Relaxed crystal structures

Tl2PtI4Cl2 (P21/c), relaxed in r2SCAN+rVV10:
{"group": "P2_1/n", "cell": {"a": 7.218, "b": 7.201, "c": 11.335, "beta": 89.67}, "sites": [["Pt", "2a", 0, 0, 0], ["Tl", "4e", 0.954, 0.446, 0.2568], ["I", "4e", 0.0571, -0.0432, 0.2326], ["I", "4e", 0.2196, 0.3004, 0.9928], ["Cl", "4e", 0.2586, 0.8119, 0.9621]]}

Tl2PtI4Cl2 (P42/mnm), relaxed in r2SCAN+rVV10:
{"group": "P4_2/mnm", "cell": {"a": 7.303, "c": 11.126}, "sites": [["Pt", "2a", 0, 0, 0], ["Tl", "4d", 0, 0.5, 0.25], ["I", "4e", 0, 0, 0.2397], ["I", "4f", 0.2578, 0.2578, 0], ["Cl", "4g", 0.2267, 0.7733, 0]]}

Tl2PtI5Cl (P21), relaxed in r2SCAN+rVV10:
{"group": "P2_1", "cell": {"a": 7.306, "b": 7.371, "c": 11.451, "beta": 91.03}, "sites": [["Pt", "2a", 0.7357, 0, 0.751], ["Tl", "2a", 0.7205, 0.4763, 0.0138], ["Tl", "2a", 0.7794, 0.562, 0.49], ["I", "2a", 0.7748, 0.9842, 0.9846], ["I", "2a", 0.6957, 0.0263, 0.5185], ["I", "2a", 0.941, 0.3009, 0.7446], ["I", "2a", 0.5337, 0.6946, 0.7574], ["I", "2a", 0.0367, 0.804, 0.732], ["Cl", "2a", 0.4647, 0.1808, 0.7699]]}

Tl2PtI5Cl (Pc), relaxed in r2SCAN+rVV10:
{"group": "Pn", "cell": {"a": 7.304, "b": 7.396, "c": 11.449, "beta": 91.27}, "sites": [["Pt", "2a", 0.9857, 0.2484, 0.001], ["Tl", "2a", 0.9458, 0.6787, 0.2463], ["Tl", "2a", 0.0321, 0.7933, 0.7336], ["I", "2a", 0.0424, 0.221, 0.2331], ["I", "2a", 0.9303, 0.2764, 0.7689], ["I", "2a", 0.1918, 0.5477, 0.9913], ["I", "2a", 0.7818, 0.9454, 0.0095], ["I", "2a", 0.2839, 0.0529, 0.9728], ["Cl", "2a", 0.7188, 0.4316, 0.0305]]}

Tl2PdI5Cl (Pc), relaxed in r2SCAN+rVV10:
{"group": "Pn", "cell": {"a": 7.236, "b": 7.306, "c": 11.528, "beta": 91.83}, "sites": [["Pd", "2a", 0.9857, 0.2482, 0.001], ["Tl", "2a", 0.9418, 0.6739, 0.245], ["Tl", "2a", 0.0359, 0.7904, 0.7326], ["I", "2a", 0.0454, 0.212, 0.2327], ["I", "2a", 0.9304, 0.2824, 0.7689], ["I", "2a", 0.1955, 0.5518, 0.9942], ["I", "2a", 0.7796, 0.9388, 0.0057], ["I", "2a", 0.29, 0.0537, 0.9734], ["Cl", "2a", 0.7146, 0.4333, 0.0322]]}

Tl2PdI4Cl2 (Pc), relaxed in r2SCAN+rVV10:
{"group": "Pn", "cell": {"a": 7.246, "b": 7.277, "c": 11.149, "beta": 93}, "sites": [["Pd", "2a", 0.9857, 0.2316, 0], ["Tl", "2a", 1.0135, 0.6917, 0.2709], ["Tl", "2a", 0.0364, 0.793, 0.7358], ["I", "2a", 0.0483, 0.2154, 0.2361], ["I", "2a", 0.1988, 0.5323, 0.9938], ["I", "2a", 0.7787, 0.9214, 0.0169], ["I", "2a", 0.2877, 0.0329, 0.9799], ["Cl", "2a", 0.94, 0.2392, 0.784], ["Cl", "2a", 0.7164, 0.421, 0.0223]]}

Tl2PdI4Cl2 (Pc), relaxed in r2SCAN+rVV10:
{"group": "Pn", "cell": {"a": 7.311, "b": 7.114, "c": 11.229, "beta": 89.7}, "sites": [["Pd", "2a", 0, 0.2817, 0], ["Tl", "2a", 1.0817, 0.7732, 0.2361], ["Tl", "2a", 0.0352, 0.7521, 0.7694], ["I", "2a", 0.0216, 0.2887, 0.2347], ["I", "2a", 0.801, 0.9702, 0.0101], ["I", "2a", 0.3017, 0.0676, 0.9941], ["I", "2a", 0.6878, 0.4874, 0.01], ["Cl", "2a", 0.9954, 0.2813, 0.7853], ["Cl", "2a", 0.1878, 0.5619, 0.9956]]}

Tl2PdI4Br2 (Pc), relaxed in r2SCAN+rVV10:
{"group": "Pn", "cell": {"a": 7.282, "b": 7.359, "c": 11.277, "beta": 92.38}, "sites": [["Pd", "2a", 0.9857, 0.2425, 0], ["Tl", "2a", 0.9844, 0.6881, 0.2607], ["Tl", "2a", 0.0289, 0.8015, 0.7422], ["I", "2a", 0.0421, 0.2202, 0.2347], ["I", "2a", 0.1949, 0.5427, 0.9934], ["I", "2a", 0.7811, 0.9359, 0.0121], ["I", "2a", 0.2877, 0.0432, 0.9787], ["Br", "2a", 0.9401, 0.2585, 0.7756], ["Br", "2a", 0.7023, 0.4382, 0.0245]]}

TlAuI4 (P21/c), relaxed in r2SCAN+rVV10:
{"group": "P2_1/c", "cell": {"a": 7.793, "b": 6.408, "c": 10.809, "beta": 122.25}, "sites": [["Au", "2a", 0, 0, 0], ["Tl", "2d", 0.5, 0, 0.5], ["I", "4e", 0.397, 0.0121, 0.1273], ["I", "4e", 0.0345, 0.8171, 0.6723]]}

Tl2PdI4Br2 (P21/c), relaxed in r2SCAN+rVV10:
{"group": "P2_1/n", "cell": {"a": 7.237, "b": 7.3, "c": 11.357, "beta": 91.93}, "sites": [["Pd", "2a", 0, 0, 0], ["Tl", "4e", 0.9601, 0.4394, 0.2613], ["I", "4e", 0.0546, -0.0357, 0.2359], ["I", "4e", 0.2097, 0.3046, 0.9931], ["Br", "4e", 0.2827, 0.8099, 0.9725]]}

Tl2PdI4Br2 (P21/c), relaxed in r2SCAN+rVV10:
{"group": "P2_1/n", "cell": {"a": 9.337, "b": 7.645, "c": 8.664, "beta": 95.21}, "sites": [["Pd", "2a", 0, 0, 0], ["Tl", "4e", 0.9338, 0.4601, 0.2675], ["I", "4e", -0.0209, 0.9877, 0.3293], ["I", "4e", 0.1826, 0.2631, 1.0305], ["Br", "4e", 0.2052, 0.7927, 1.0116]]}
